Relaxed structures from a DFT study of CH2N adsorbed on Al/Co-terminated CoAl(110)

They can include metastable forms and reference structures, such as a clean host or a free molecule. Learned potentials proposed many of the starting structures, and made any amorphous part.

A slab (Al32CCo32H2N), relaxed in rev-vdW-DF2 with the first 32 atoms held:
68
Lattice="9.8332 0 0 -3.2777 9.2708 0 0 0 22.5" pbc="T T F"
Al 0 0 6
Co 2.458 0 6
Al 4.917 0 6
Co 7.375 0 6
Co -0.819 2.318 6
Al 1.639 2.318 6
Co 4.097 2.318 6
Al 6.555 2.318 6
Al -1.639 4.635 6
Co 0.819 4.635 6
Al 3.278 4.635 6
Co 5.736 4.635 6
Co -2.458 6.953 6
Al 0 6.953 6
Co 2.458 6.953 6
Al 4.917 6.953 6
Co 0.819 1.159 8.007
Al 3.278 1.159 8.007
Co 5.736 1.159 8.007
Al 8.194 1.159 8.007
Al 0 3.477 8.007
Co 2.458 3.477 8.007
Al 4.917 3.477 8.007
Co 7.375 3.477 8.007
Co -0.819 5.794 8.007
Al 1.639 5.794 8.007
Co 4.097 5.794 8.007
Al 6.555 5.794 8.007
Al -1.639 8.112 8.007
Co 0.819 8.112 8.007
Al 3.278 8.112 8.007
Co 5.736 8.112 8.007
Al 4.9 0.011 10.019
Co -0.812 2.305 9.994
Al 1.641 2.312 10.018
Co 4.092 2.328 9.998
Al 6.558 2.316 9.99
Al -1.625 4.624 10.014
Co 0.831 4.629 9.994
Al 3.283 4.644 10.047
Co 5.726 4.637 10.007
Al 0.004 6.948 9.991
Co -2.453 6.96 9.998
Co 2.481 6.963 10.024
Al 4.924 6.956 10.008
Co -0.828 9.268 9.999
Co 4.087 9.255 10.027
Al 6.551 9.264 10.03
Co 5.754 1.222 11.919
Co 7.385 3.415 11.924
Co -0.763 5.795 11.93
Co 0.764 8.072 11.92
Co 0.831 1.147 11.95
Co 2.459 3.453 11.952
Co 5.769 7.975 12.015
Al 3.302 1.138 12.132
Al 8.211 1.122 12.117
Al -0.002 3.465 12.13
Al 6.683 5.7 12.07
Al 1.667 5.784 12.09
Co 4.216 5.816 12.054
Al 4.926 3.488 12.157
Al -1.649 8.093 12.161
Al 3.115 8.228 12.189
N 4.426 7.394 13.228
C 4.419 6.328 14.068
H 5.356 6.019 14.549
H 3.511 6.12 14.648

A slab (Al32CCo32H2N), relaxed in rev-vdW-DF2 with the first 32 atoms held:
68
Lattice="9.8332 0 0 -3.2777 9.2708 0 0 0 22.5" pbc="T T F"
Al 0 0 6
Co 2.458 0 6
Al 4.917 0 6
Co 7.375 0 6
Co -0.819 2.318 6
Al 1.639 2.318 6
Co 4.097 2.318 6
Al 6.555 2.318 6
Al -1.639 4.635 6
Co 0.819 4.635 6
Al 3.278 4.635 6
Co 5.736 4.635 6
Co -2.458 6.953 6
Al 0 6.953 6
Co 2.458 6.953 6
Al 4.917 6.953 6
Co 0.819 1.159 8.007
Al 3.278 1.159 8.007
Co 5.736 1.159 8.007
Al 8.194 1.159 8.007
Al 0 3.477 8.007
Co 2.458 3.477 8.007
Al 4.917 3.477 8.007
Co 7.375 3.477 8.007
Co -0.819 5.794 8.007
Al 1.639 5.794 8.007
Co 4.097 5.794 8.007
Al 6.555 5.794 8.007
Al -1.639 8.112 8.007
Co 0.819 8.112 8.007
Al 3.278 8.112 8.007
Co 5.736 8.112 8.007
Al 0.006 0.009 10.02
Co 2.461 0 9.993
Al 1.646 2.327 10.003
Co 4.096 2.319 9.989
Al 6.562 2.317 10.005
Co 9.015 2.31 10.017
Al -1.634 4.634 10.012
Co 0.821 4.634 10.002
Al 3.271 4.626 10.002
Co 5.737 4.633 9.993
Al 0.003 6.949 10.012
Al 4.911 6.945 10.02
Co 2.466 6.955 10.017
Co 7.359 6.965 10.015
Al 1.642 9.265 10.005
Co 4.115 9.259 10.045
Co 0.858 1.195 11.906
Co 5.667 1.207 11.891
Co 2.456 3.478 11.944
Co 7.378 3.474 11.934
Co 4.075 5.745 11.906
Co -0.806 5.785 11.931
Co 0.824 8.11 11.934
Co 5.823 8.051 11.982
Al 3.268 1.16 12.149
Al 4.912 3.486 12.149
Al 6.58 5.761 12.119
Al -1.598 8.1 12.119
Al 8.17 1.184 12.193
Al 0.001 3.483 12.16
Al 1.633 5.791 12.16
Al 3.247 8.127 12.192
N 4.647 8.883 13.299
C 5.596 8.211 14.02
H 5.313 7.274 14.515
H 6.384 8.787 14.517

A slab (Al32CCo32H2N), relaxed in rev-vdW-DF2 with the first 32 atoms held:
68
Lattice="9.8332 0 0 -3.2777 9.2708 0 0 0 22.5" pbc="T T F"
Al 0 0 6
Co 2.458 0 6
Al 4.917 0 6
Co 7.375 0 6
Co -0.819 2.318 6
Al 1.639 2.318 6
Co 4.097 2.318 6
Al 6.555 2.318 6
Al -1.639 4.635 6
Co 0.819 4.635 6
Al 3.278 4.635 6
Co 5.736 4.635 6
Co -2.458 6.953 6
Al 0 6.953 6
Co 2.458 6.953 6
Al 4.917 6.953 6
Co 0.819 1.159 8.007
Al 3.278 1.159 8.007
Co 5.736 1.159 8.007
Al 8.194 1.159 8.007
Al 0 3.477 8.007
Co 2.458 3.477 8.007
Al 4.917 3.477 8.007
Co 7.375 3.477 8.007
Co -0.819 5.794 8.007
Al 1.639 5.794 8.007
Co 4.097 5.794 8.007
Al 6.555 5.794 8.007
Al -1.639 8.112 8.007
Co 0.819 8.112 8.007
Al 3.278 8.112 8.007
Co 5.736 8.112 8.007
Co 2.445 0.002 9.999
Al 4.902 0.01 10.022
Co 7.383 0 10.008
Co -0.816 2.308 10.003
Al 1.637 2.319 10.016
Co 4.091 2.33 9.999
Al 6.554 2.32 9.998
Al -1.623 4.624 10.02
Co 0.829 4.636 10.003
Al 3.281 4.642 10.041
Co 5.738 4.646 10.004
Co 2.461 6.946 10.008
Co 7.365 6.948 10.004
Al -0.003 6.953 9.998
Al 4.911 6.957 9.992
Al 6.55 9.266 10.042
Co 5.732 1.224 11.935
Co 7.35 3.432 11.932
Co -0.787 5.833 11.932
Co 0.756 8.094 11.934
Co 0.821 1.179 11.954
Co 2.441 3.469 11.955
Co 4.141 5.94 12.018
Co 5.612 8.022 12.02
Al 3.285 1.154 12.133
Al -0.028 3.497 12.135
Al 4.894 3.526 12.129
Al 6.663 5.718 12.108
Al -1.694 8.116 12.128
Al 3.146 8.205 12.095
Al 8.196 1.131 12.157
Al 1.665 5.802 12.157
N 5.221 6.737 13.347
C 5.481 6.553 14.605
H 5.035 5.711 15.149
H 6.125 7.252 15.152
